Relaxed structures from a DFT study of O3 adsorbed on α-cristobalite SiO2(101) with 4.9 Si-CH3 per nm²

They can include metastable forms and reference structures, such as a clean host or a free molecule. Learned potentials proposed many of the starting structures, and made any amorphous part.

A slab (C8H32O59Si32), relaxed in r2SCAN+rVV10 with the first 40 atoms held:
131
Lattice="12.8567 0 0 -2.0524 12.6918 0 0 0 26" pbc="T T F"
H 7.08 2.814 5
H 3.353 5.987 5
H -0.375 9.16 5
H 8.755 12.333 5
H 1.73 0.184 5.474
H 10.859 3.357 5.474
H 7.132 6.53 5.474
H 3.405 9.703 5.474
O 5.86 1.102 6.332
O 2.133 4.275 6.332
O 11.262 7.448 6.332
O 7.535 10.621 6.332
Si 6.589 2.542 6.355
Si 2.862 5.715 6.355
Si -0.866 8.888 6.355
Si 8.264 12.061 6.355
Si 2.254 0.294 6.843
O 9.267 0.518 6.773
Si 11.383 3.467 6.843
O 5.539 3.691 6.773
Si 7.656 6.64 6.843
O 1.812 6.864 6.773
Si 3.929 9.813 6.843
O 10.941 10.037 6.773
O 0 2.816 6.898
O 9.129 5.989 6.898
O 5.402 9.162 6.898
O 1.675 12.335 6.898
Si 5.232 0.017 7.345
O 2.383 1.84 7.29
Si 1.505 3.19 7.345
O 11.512 5.013 7.29
Si 10.634 6.363 7.345
O 7.785 8.186 7.29
Si 6.907 9.536 7.345
O 4.058 11.358 7.29
O 7.806 2.577 7.414
O 4.078 5.75 7.414
O 0.351 8.923 7.414
O 9.48 12.096 7.414
Si 9.105 1.719 7.845
Si 5.375 4.893 7.84
Si 1.648 8.066 7.841
Si 10.777 11.239 7.84
O 10.408 2.674 7.865
O 6.68 5.846 7.865
O 2.954 9.018 7.865
O -0.773 12.19 7.865
O 5.27 0.631 8.841
O 1.553 3.82 8.836
O 10.669 6.975 8.843
O 6.955 10.149 8.842
O 8.911 1.123 9.331
O 5.161 4.291 9.319
O 1.434 7.471 9.322
O 10.557 10.64 9.319
Si 4.728 0.361 10.336
O 0.256 2.108 10.315
Si 1.008 3.537 10.327
Si 10.135 6.713 10.343
Si 6.412 9.88 10.336
O 9.377 5.289 10.381
O 5.66 8.454 10.363
O 1.924 11.626 10.366
O 5.37 11.045 10.74
Si 9.545 1.277 10.809
O 3.698 1.527 10.76
O 7.268 3.761 10.828
Si 5.807 4.444 10.789
O -0.027 4.695 10.764
O 3.545 6.941 10.824
Si 2.081 7.62 10.793
O 9.111 7.887 10.766
O -0.19 10.103 10.818
Si -1.649 10.796 10.787
O 11.012 0.61 10.871
O 9.681 2.828 11.245
O 5.963 5.996 11.219
O 2.229 9.171 11.233
O -1.479 12.349 11.21
Si 12.519 0.998 11.341
Si 5.035 7.325 11.346
Si 1.295 10.498 11.348
O 5.942 0.397 11.408
O 2.212 3.558 11.412
Si 8.753 4.158 11.362
O 11.353 6.744 11.411
O 7.615 9.919 11.42
O 8.557 0.51 11.836
O 4.83 3.701 11.835
O 1.112 6.864 11.839
O 10.234 10.062 11.842
Si 5.203 12.232 11.834
Si 3.537 2.722 11.85
Si -0.189 5.894 11.851
Si 8.941 9.081 11.858
C 12.568 1.633 13.075
C 8.661 4.726 13.115
C 4.959 7.885 13.102
C 1.195 11.074 13.099
H 7.827 5.42 13.234
H 4.159 8.618 13.221
H 0.333 11.736 13.213
H 11.676 2.228 13.273
H 0.583 2.263 13.253
H 9.569 5.235 13.442
H 5.888 8.344 13.44
H 2.079 11.625 13.42
C 4.999 11.559 13.538
C 3.385 2.083 13.571
C -0.369 5.266 13.572
C 8.779 8.441 13.576
H 4.128 10.906 13.601
H 2.602 1.333 13.674
H 11.689 4.531 13.665
H 7.997 7.688 13.668
H 12.59 0.806 13.788
H 8.489 3.875 13.778
H 4.738 7.038 13.755
H 1.056 10.225 13.771
H 5.871 10.967 13.821
H 4.332 1.627 13.87
H 0.562 4.793 13.894
H 9.722 7.984 13.885
O 8.388 12.109 13.862
H 3.174 2.898 14.267
H -0.58 6.09 14.258
H 8.558 9.258 14.266
H 4.872 12.361 14.269
O 9.593 1.324 14.413
O 9.736 0.097 14.655

A slab (C8H32O59Si32), relaxed in r2SCAN+rVV10 with the first 40 atoms held:
131
Lattice="12.8567 0 0 -2.0524 12.6918 0 0 0 26" pbc="T T F"
H 7.08 2.814 5
H 3.353 5.987 5
H -0.375 9.16 5
H 8.755 12.333 5
H 1.73 0.184 5.474
H 10.859 3.357 5.474
H 7.132 6.53 5.474
H 3.405 9.703 5.474
O 5.86 1.102 6.332
O 2.133 4.275 6.332
O 11.262 7.448 6.332
O 7.535 10.621 6.332
Si 6.589 2.542 6.355
Si 2.862 5.715 6.355
Si -0.866 8.888 6.355
Si 8.264 12.061 6.355
Si 2.254 0.294 6.843
O 9.267 0.518 6.773
Si 11.383 3.467 6.843
O 5.539 3.691 6.773
Si 7.656 6.64 6.843
O 1.812 6.864 6.773
Si 3.929 9.813 6.843
O 10.941 10.037 6.773
O 0 2.816 6.898
O 9.129 5.989 6.898
O 5.402 9.162 6.898
O 1.675 12.335 6.898
Si 5.232 0.017 7.345
O 2.383 1.84 7.29
Si 1.505 3.19 7.345
O 11.512 5.013 7.29
Si 10.634 6.363 7.345
O 7.785 8.186 7.29
Si 6.907 9.536 7.345
O 4.058 11.358 7.29
O 7.806 2.577 7.414
O 4.078 5.75 7.414
O 0.351 8.923 7.414
O 9.48 12.096 7.414
Si 9.103 1.719 7.842
Si 5.375 4.893 7.841
Si 1.648 8.066 7.841
Si 10.777 11.239 7.841
O 10.408 2.672 7.866
O 6.68 5.846 7.865
O 2.953 9.018 7.865
O -0.774 12.191 7.865
O 5.273 0.633 8.841
O 1.551 3.815 8.838
O 10.672 6.976 8.843
O 6.954 10.15 8.841
O 8.896 1.122 9.326
O 5.165 4.292 9.32
O 1.436 7.469 9.322
O 10.563 10.641 9.321
Si 4.741 0.365 10.34
O 0.256 2.109 10.33
Si 1.011 3.536 10.332
Si 10.141 6.712 10.344
Si 6.42 9.885 10.339
O 9.383 5.288 10.377
O 5.661 8.462 10.372
O 1.94 11.628 10.373
O 5.388 11.058 10.748
O 11.005 0.595 10.844
Si 9.542 1.276 10.797
O 3.708 1.529 10.764
O 7.274 3.762 10.831
Si 5.812 4.447 10.79
O -0.024 4.696 10.767
O 3.551 6.939 10.821
Si 2.087 7.618 10.792
O 9.115 7.883 10.77
O -0.178 10.111 10.817
Si -1.641 10.795 10.788
O 9.692 2.827 11.233
O 5.97 6 11.217
O 2.237 9.17 11.23
O -1.481 12.349 11.214
Si 12.505 0.989 11.334
Si 5.04 7.327 11.349
O 5.958 0.406 11.408
O 2.216 3.557 11.414
Si 8.761 4.157 11.359
O 11.358 6.742 11.412
O 7.629 9.921 11.415
Si 1.308 10.499 11.351
O 8.572 0.524 11.849
O 4.834 3.705 11.838
O 1.119 6.864 11.838
O 10.246 10.055 11.843
Si 5.218 12.243 11.845
Si 3.542 2.724 11.853
Si -0.183 5.894 11.854
Si 8.949 9.08 11.859
C 12.463 1.595 13.075
C 8.681 4.719 13.114
C 4.96 7.88 13.107
C 1.214 11.068 13.104
H 11.632 2.293 13.195
H 7.836 5.398 13.244
H 4.128 8.575 13.237
H 0.371 11.753 13.22
H 0.517 2.121 13.364
H 9.583 5.246 13.428
H 5.87 8.384 13.433
H 2.114 11.589 13.431
C 5.017 11.571 13.548
C 3.384 2.086 13.573
C -0.355 5.266 13.576
C 8.776 8.445 13.578
H 4.2 10.851 13.598
H 2.593 1.343 13.673
H 11.692 4.545 13.68
H 7.987 7.698 13.668
H 12.319 0.762 13.768
H 8.535 3.866 13.781
H 4.788 7.025 13.764
H 1.048 10.219 13.77
H 4.324 1.619 13.875
H 0.572 4.776 13.883
H 9.713 7.981 13.894
H 5.931 11.06 13.859
H 3.178 2.902 14.27
H -0.541 6.091 14.267
H 8.556 9.263 14.267
H 4.809 12.368 14.266
O 9.624 0.442 14.629
O 8.345 12.139 14.645
O 10.029 1.508 15.159

A slab (C8H32O59Si32), relaxed in r2SCAN+rVV10 with the first 40 atoms held:
131
Lattice="12.8567 0 0 -2.0524 12.6918 0 0 0 26" pbc="T T F"
H 7.08 2.814 5
H 3.353 5.987 5
H -0.375 9.16 5
H 8.755 12.333 5
H 1.73 0.184 5.474
H 10.859 3.357 5.474
H 7.132 6.53 5.474
H 3.405 9.703 5.474
O 5.86 1.102 6.332
O 2.133 4.275 6.332
O 11.262 7.448 6.332
O 7.535 10.621 6.332
Si 6.589 2.542 6.355
Si 2.862 5.715 6.355
Si -0.866 8.888 6.355
Si 8.264 12.061 6.355
Si 2.254 0.294 6.843
O 9.267 0.518 6.773
Si 11.383 3.467 6.843
O 5.539 3.691 6.773
Si 7.656 6.64 6.843
O 1.812 6.864 6.773
Si 3.929 9.813 6.843
O 10.941 10.037 6.773
O 0 2.816 6.898
O 9.129 5.989 6.898
O 5.402 9.162 6.898
O 1.675 12.335 6.898
Si 5.232 0.017 7.345
O 2.383 1.84 7.29
Si 1.505 3.19 7.345
O 11.512 5.013 7.29
Si 10.634 6.363 7.345
O 7.785 8.186 7.29
Si 6.907 9.536 7.345
O 4.058 11.358 7.29
O 7.806 2.577 7.414
O 4.078 5.75 7.414
O 0.351 8.923 7.414
O 9.48 12.096 7.414
Si 9.104 1.719 7.842
Si 5.375 4.893 7.841
Si 1.648 8.066 7.841
Si 10.777 11.239 7.845
O 10.407 2.674 7.865
O 6.68 5.845 7.865
O 2.954 9.018 7.865
O -0.773 12.19 7.865
O 5.274 0.63 8.843
O 1.545 3.824 8.834
O 10.682 6.973 8.841
O 6.944 10.152 8.841
O 8.905 1.116 9.322
O 5.16 4.294 9.321
O 1.434 7.468 9.321
O 10.566 10.652 9.332
Si 4.74 0.358 10.342
O 0.27 2.096 10.316
Si 1.008 3.532 10.327
Si 10.138 6.708 10.335
Si 6.408 9.885 10.338
O 9.37 5.29 10.372
O 5.657 8.457 10.37
O 1.938 11.621 10.364
O 9.108 7.884 10.735
Si 9.546 1.278 10.795
O 3.704 1.521 10.767
O 7.268 3.759 10.825
Si 5.806 4.442 10.792
O -0.034 4.681 10.778
O 3.545 6.936 10.826
Si 2.08 7.615 10.792
O -0.185 10.118 10.839
Si -1.647 10.8 10.806
O 5.38 11.052 10.765
O 11.011 0.607 10.855
O 9.695 2.833 11.216
O 5.963 5.995 11.226
O 2.229 9.165 11.234
Si 12.508 1.004 11.35
O -1.497 12.348 11.251
O 5.95 0.393 11.419
O 2.22 3.565 11.4
Si 8.756 4.152 11.35
O 11.346 6.737 11.411
Si 5.034 7.324 11.35
O 7.624 9.918 11.408
Si 1.31 10.501 11.355
O 8.567 0.534 11.839
O 4.834 3.694 11.839
O 1.109 6.857 11.834
Si 8.935 9.061 11.837
O 10.24 10.028 11.846
Si 3.535 2.72 11.85
Si -0.193 5.89 11.854
Si 5.221 12.247 11.856
C 12.514 1.687 13.072
C 8.677 4.689 13.115
C 4.956 7.889 13.105
C 1.241 11.085 13.103
H 0.362 2.513 13.177
H 4.141 8.606 13.223
H 0.463 11.844 13.201
H 11.522 2.061 13.334
H 7.799 5.318 13.274
H 9.556 5.254 13.427
H 5.877 8.371 13.435
H 2.182 11.523 13.438
H 8.039 7.516 13.513
C 8.728 8.36 13.531
C 3.341 2.095 13.57
C -0.378 5.288 13.585
C 5.071 11.609 13.576
H 2.491 1.42 13.67
H 11.7 4.533 13.683
H 4.286 10.861 13.68
H -0.063 0.918 13.793
H 8.583 3.816 13.764
H 4.757 7.043 13.766
H 0.988 10.259 13.772
O 8.937 11.769 13.754
H 4.241 1.555 13.875
H 0.562 4.851 13.931
H 9.686 7.999 13.911
H 6.017 11.151 13.873
H -0.621 6.121 14.248
H 8.331 9.092 14.236
H 3.198 2.926 14.264
H 4.862 12.424 14.272
O 10.931 11.319 14.451
O 9.685 11.249 14.625

A slab (C8H32O59Si32), relaxed in r2SCAN+rVV10 with the first 40 atoms held:
131
Lattice="12.8567 0 0 -2.0524 12.6918 0 0 0 26" pbc="T T F"
H 7.08 2.814 5
H 3.353 5.987 5
H -0.375 9.16 5
H 8.755 12.333 5
H 1.73 0.184 5.474
H 10.859 3.357 5.474
H 7.132 6.53 5.474
H 3.405 9.703 5.474
O 5.86 1.102 6.332
O 2.133 4.275 6.332
O 11.262 7.448 6.332
O 7.535 10.621 6.332
Si 6.589 2.542 6.355
Si 2.862 5.715 6.355
Si -0.866 8.888 6.355
Si 8.264 12.061 6.355
Si 2.254 0.294 6.843
O 9.267 0.518 6.773
Si 11.383 3.467 6.843
O 5.539 3.691 6.773
Si 7.656 6.64 6.843
O 1.812 6.864 6.773
Si 3.929 9.813 6.843
O 10.941 10.037 6.773
O 0 2.816 6.898
O 9.129 5.989 6.898
O 5.402 9.162 6.898
O 1.675 12.335 6.898
Si 5.232 0.017 7.345
O 2.383 1.84 7.29
Si 1.505 3.19 7.345
O 11.512 5.013 7.29
Si 10.634 6.363 7.345
O 7.785 8.186 7.29
Si 6.907 9.536 7.345
O 4.058 11.358 7.29
O 7.806 2.577 7.414
O 4.078 5.75 7.414
O 0.351 8.923 7.414
O 9.48 12.096 7.414
Si 9.103 1.72 7.845
Si 5.377 4.893 7.842
Si 1.648 8.066 7.841
Si 10.778 11.239 7.841
O 10.409 2.671 7.865
O 6.68 5.847 7.865
O 2.954 9.018 7.865
O -0.774 12.191 7.865
O 5.27 0.633 8.841
O 1.547 3.803 8.843
O 10.674 6.997 8.834
O 6.955 10.146 8.841
O 8.891 1.132 9.332
O 5.177 4.289 9.322
O 1.433 7.467 9.321
O 10.564 10.641 9.321
Si 4.733 0.367 10.339
Si 1.013 3.531 10.342
O 9.397 5.27 10.314
Si 10.136 6.706 10.326
Si 6.411 9.882 10.335
O 0.262 2.103 10.364
O 5.642 8.465 10.374
O 1.93 11.631 10.371
O 5.382 11.059 10.733
O 10.997 0.6 10.84
Si 9.535 1.282 10.806
O 3.706 1.535 10.764
Si 5.818 4.452 10.795
O -0.023 4.695 10.766
O 3.541 6.932 10.826
Si 2.079 7.616 10.792
O 9.095 7.856 10.778
O -0.183 10.11 10.826
Si -1.647 10.789 10.792
O 7.283 3.78 10.855
O 9.685 2.831 11.248
O 5.968 6.007 11.215
O 2.236 9.169 11.226
O -1.498 12.338 11.234
Si 8.78 4.178 11.349
O 5.949 0.401 11.408
Si 12.491 0.983 11.356
O 2.222 3.567 11.419
O 11.348 6.738 11.4
Si 5.029 7.325 11.35
O 7.619 9.911 11.412
Si 1.307 10.498 11.351
O 8.565 0.511 11.847
O 4.84 3.709 11.839
Si -0.192 5.894 11.85
O 1.106 6.868 11.839
O 10.239 10.031 11.834
Si 5.208 12.236 11.837
Si 3.546 2.729 11.856
Si 8.936 9.064 11.855
C 12.423 1.567 13.103
C 8.786 4.864 13.069
C 4.95 7.86 13.116
C 1.228 11.062 13.105
H 11.641 2.323 13.202
H 9.49 5.69 13.173
H 0.412 11.779 13.223
H 7.793 5.237 13.33
H 4.073 8.489 13.276
H 0.505 2.01 13.437
H 5.83 8.422 13.429
H 2.148 11.544 13.437
H 4.308 10.69 13.51
C 5 11.533 13.529
C 3.397 2.091 13.576
C -0.385 5.268 13.57
C 8.752 8.463 13.585
H 2.609 1.346 13.681
O 7.259 2.251 13.744
H 11.622 4.592 13.669
H 7.974 7.706 13.684
H 12.174 0.741 13.773
H 9.065 4.097 13.793
H 4.854 6.986 13.764
H 1.027 10.215 13.766
H 4.342 1.629 13.871
H 0.514 4.73 13.875
H 9.692 8.028 13.932
H 5.957 11.167 13.908
H 8.508 9.296 14.248
H 4.606 12.264 14.236
H 3.193 2.907 14.273
H -0.53 6.1 14.263
O 9.249 1.806 14.456
O 8.002 1.731 14.619

A slab (C8H32O59Si32), relaxed in r2SCAN+rVV10 with the first 40 atoms held:
131
Lattice="12.8567 0 0 -2.0524 12.6918 0 0 0 26" pbc="T T F"
H 7.08 2.814 5
H 3.353 5.987 5
H -0.375 9.16 5
H 8.755 12.333 5
H 1.73 0.184 5.474
H 10.859 3.357 5.474
H 7.132 6.53 5.474
H 3.405 9.703 5.474
O 5.86 1.102 6.332
O 2.133 4.275 6.332
O 11.262 7.448 6.332
O 7.535 10.621 6.332
Si 6.589 2.542 6.355
Si 2.862 5.715 6.355
Si -0.866 8.888 6.355
Si 8.264 12.061 6.355
Si 2.254 0.294 6.843
O 9.267 0.518 6.773
Si 11.383 3.467 6.843
O 5.539 3.691 6.773
Si 7.656 6.64 6.843
O 1.812 6.864 6.773
Si 3.929 9.813 6.843
O 10.941 10.037 6.773
O 0 2.816 6.898
O 9.129 5.989 6.898
O 5.402 9.162 6.898
O 1.675 12.335 6.898
Si 5.232 0.017 7.345
O 2.383 1.84 7.29
Si 1.505 3.19 7.345
O 11.512 5.013 7.29
Si 10.634 6.363 7.345
O 7.785 8.186 7.29
Si 6.907 9.536 7.345
O 4.058 11.358 7.29
O 7.806 2.577 7.414
O 4.078 5.75 7.414
O 0.351 8.923 7.414
O 9.48 12.096 7.414
Si 9.106 1.718 7.845
Si 5.375 4.893 7.843
Si 1.649 8.066 7.841
Si 10.777 11.236 7.834
O 10.408 2.675 7.863
O 6.68 5.845 7.865
O 2.954 9.019 7.864
O -0.778 12.193 7.866
O 5.269 0.644 8.838
O 1.525 3.806 8.841
O 10.682 6.992 8.835
O 6.951 10.154 8.84
O 8.941 1.104 9.326
O 5.152 4.303 9.325
O 1.443 7.476 9.325
O 10.562 10.601 9.3
Si 4.722 0.395 10.336
Si 10.143 6.765 10.338
Si 6.42 9.919 10.346
O 0.232 2.191 10.447
Si 1.014 3.605 10.358
O 9.362 5.358 10.39
O 5.666 8.494 10.404
O 1.903 11.667 10.355
O 9.128 7.957 10.733
O 5.397 11.1 10.748
Si 9.551 1.323 10.81
O 3.697 1.568 10.758
O 7.276 3.79 10.803
Si 5.811 4.463 10.79
O -0.002 4.785 10.767
O 3.555 6.962 10.828
Si 2.098 7.655 10.789
O -0.166 10.085 10.805
Si -1.621 10.775 10.752
O 11.018 0.642 10.921
O 9.704 2.889 11.149
O -1.431 12.352 11.076
O 5.967 6.017 11.216
O 2.273 9.213 11.197
Si 12.548 0.951 11.301
Si 8.758 4.192 11.339
Si 1.313 10.518 11.334
O 5.931 0.416 11.413
O 2.25 3.643 11.394
O 11.355 6.81 11.409
Si 5.042 7.346 11.362
O 7.636 9.973 11.417
O 8.546 0.596 11.841
Si 8.958 9.128 11.845
O 10.254 10.11 11.843
Si 5.216 12.289 11.842
Si 3.538 2.762 11.855
O 4.857 3.71 11.852
Si -0.183 5.973 11.865
O 1.117 6.946 11.855
O -0.094 1.163 12.945
C 8.659 4.706 13.107
C 4.957 7.886 13.125
C 1.214 11.085 13.085
H 7.818 5.389 13.246
H 0.438 11.847 13.187
H 4.129 8.586 13.254
O 12.006 2.345 13.354
H 2.152 11.518 13.436
H 9.562 5.211 13.452
H 5.869 8.383 13.459
H 2.362 1.568 13.649
C 3.293 2.131 13.564
C -0.365 5.372 13.593
H 8.003 7.713 13.627
C 8.795 8.458 13.552
H 4.283 10.879 13.647
C 5.063 11.635 13.558
O 10.706 1.918 13.725
H 8.497 3.831 13.74
H 11.639 4.708 13.718
H 0.956 10.25 13.74
H 4.774 7.029 13.776
H 9.733 7.981 13.848
H 4.123 1.488 13.863
H 0.529 4.824 13.896
H 6.008 11.178 13.86
H 3.246 2.967 14.265
H -0.483 6.225 14.267
H 8.585 9.257 14.265
H 4.838 12.442 14.259
H 11.419 0.407 14.951
C 10.789 1.296 15.003
H 9.761 1.01 15.226
H 11.163 1.999 15.75
